Relaxed structures: Co(0001) on ZrN(001) (rock salt structure)

The metal film is strained to fit the substrate, and the learned potential PET-MAD placed it. DFT then relaxed the substrate's upper half and the film's two nearest planes, with the rest of the film rigid.

The substrate's slab alone (24 N and 24 Zr atoms), relaxed in r2SCAN+rVV10:
48
Lattice="3.2365 6.4731 0 -6.4731 6.4731 0 0 0 26.2191" pbc="T T F"
N 0 -0.001 5.5
N -3.236 3.236 5.5
N 0 3.236 5.5
N -3.236 6.473 5.5
N 0 6.473 5.5
N -3.236 9.709 5.5
Zr -1.618 1.618 5.649
Zr -4.855 4.855 5.649
Zr -1.618 4.854 5.649
Zr 1.618 4.854 5.649
Zr -4.855 8.091 5.649
Zr -1.618 8.091 5.649
Zr 0 0 7.828
N -1.618 1.618 7.828
Zr -3.236 3.237 7.828
Zr 0 3.236 7.828
N -4.855 4.855 7.828
N -1.618 4.855 7.828
N 1.618 4.855 7.828
Zr -3.236 6.473 7.828
Zr 0 6.473 7.828
N -4.855 8.091 7.828
N -1.618 8.091 7.828
Zr -3.236 9.71 7.828
N -0.001 3.236 10.145
Zr -1.619 4.854 10.095
Zr 1.617 4.854 10.095
N -3.237 6.472 10.145
N -0.001 6.472 10.145
N 3.236 6.472 10.145
Zr -4.856 8.09 10.095
Zr -1.619 8.09 10.095
Zr 1.617 8.09 10.095
N -3.237 9.709 10.145
N -0.001 9.709 10.145
Zr -1.619 11.327 10.095
Zr -0.001 3.235 12.297
Zr -3.237 6.472 12.297
Zr -0.001 6.472 12.297
Zr 3.236 6.472 12.297
Zr -3.237 9.708 12.297
Zr -0.001 9.708 12.297
N -1.619 4.853 12.443
N 1.617 4.853 12.443
N -4.856 8.09 12.443
N -1.619 8.09 12.443
N 1.617 8.09 12.443
N -1.62 11.326 12.443

The strained film alone (48 Co atoms), relaxed in r2SCAN+rVV10:
48
Lattice="3.2365 6.4731 0 -6.4731 6.4731 0 0 0 26.2191" pbc="T T F"
Co -2.576 3.248 14.714
Co -0.149 3.248 14.714
Co -3.925 5.405 14.714
Co -1.498 5.405 14.714
Co 0.93 5.405 14.714
Co -5.273 7.563 14.714
Co -2.846 7.563 14.714
Co -0.419 7.563 14.714
Co 2.009 7.563 14.714
Co -4.195 9.721 14.714
Co -1.767 9.721 14.714
Co -3.116 11.878 14.714
Co 0.008 1.845 16.642
Co -3.769 4.003 16.642
Co -1.341 4.003 16.642
Co 1.086 4.003 16.642
Co -5.117 6.161 16.642
Co -2.69 6.161 16.642
Co -0.262 6.161 16.642
Co 2.165 6.161 16.642
Co -4.038 8.318 16.642
Co -1.611 8.318 16.642
Co 0.817 8.318 16.642
Co -2.959 10.476 16.642
Co -2.582 3.249 18.682
Co -0.154 3.249 18.682
Co -3.93 5.407 18.682
Co -1.503 5.407 18.682
Co 0.925 5.407 18.682
Co -5.279 7.564 18.682
Co -2.851 7.564 18.682
Co -0.424 7.564 18.682
Co 2.003 7.564 18.682
Co -4.2 9.722 18.682
Co -1.772 9.722 18.682
Co -3.121 11.88 18.682
Co -0.064 1.811 20.686
Co -3.84 3.968 20.686
Co -1.413 3.968 20.686
Co 1.014 3.968 20.686
Co -5.189 6.126 20.686
Co -2.761 6.126 20.686
Co -0.334 6.126 20.686
Co 2.093 6.126 20.686
Co -4.11 8.284 20.686
Co -1.683 8.284 20.686
Co 0.745 8.284 20.686
Co -3.031 10.441 20.686
